Relaxed point defects in Nd5Ir3 (I4/mcm)

Each is one defect in a periodic cell, named by the atoms that it adds and removes. Nearby atoms may have rearranged, and its site needn't be the most stable one. Unless it was free, the lattice is the bulk crystal's, which may come from another functional.

One Ir vacancy (Ir17Nd30, net moment 1.1 μB), relaxed in r2SCAN:
47
Lattice="0 11.3399 0 5.6699 -5.6699 9.3586 22.6797 0 18.7173" pbc="T T T"
Nd 2.359 0.991 3.088
Nd 3.337 6.641 3.202
Nd 5.656 -0.014 4.707
Nd 6.641 3.337 6.157
Ir 3.958 1.735 6.348
Nd 4.699 8.024 6.278
Ir 7.405 9.627 6.348
Ir 5.657 5.651 7.816
Nd 5.639 -0.031 7.857
Nd 6.597 -3.272 9.359
Nd 8.995 -1.099 9.359
Nd 10.453 2.408 9.359
Nd 8.077 4.784 9.359
Ir 9.574 7.401 9.359
Ir 11.321 -0.013 10.901
Nd 11.365 5.695 10.948
Ir 9.556 3.886 12.163
Nd 13.694 -0.971 12.439
Nd 12.331 2.359 12.447
Nd 10.369 -2.36 12.496
Nd 14.649 4.699 12.496
Ir 13.1 7.43 12.626
Ir 11.358 0.019 14.038
Nd 14.677 6.641 15.515
Nd 13.699 0.991 15.629
Nd 16.039 3.31 15.58
Nd 18.001 8.029 15.629
Ir 15.226 -1.784 15.913
Nd 17.035 0.025 17.128
Ir 16.991 5.657 17.175
Ir 18.741 -1.765 18.717
Nd 20.308 0.969 18.717
Nd 17.979 3.298 18.717
Ir 20.863 3.853 18.717
Nd 19.407 6.597 18.717
Nd 21.581 8.995 18.717
Nd 22.649 5.639 20.219
Ir 22.667 -0.019 20.26
Ir 20.967 -3.935 21.728
Ir 24.415 3.958 21.728
Nd 21.709 2.354 21.798
Nd 23.651 -2.333 21.919
Ir 22.698 0.019 23.397
Nd 22.666 5.656 23.369
Ir 24.44 -3.91 24.809
Nd 25.989 4.699 24.939
Nd 25.034 -0.971 24.995
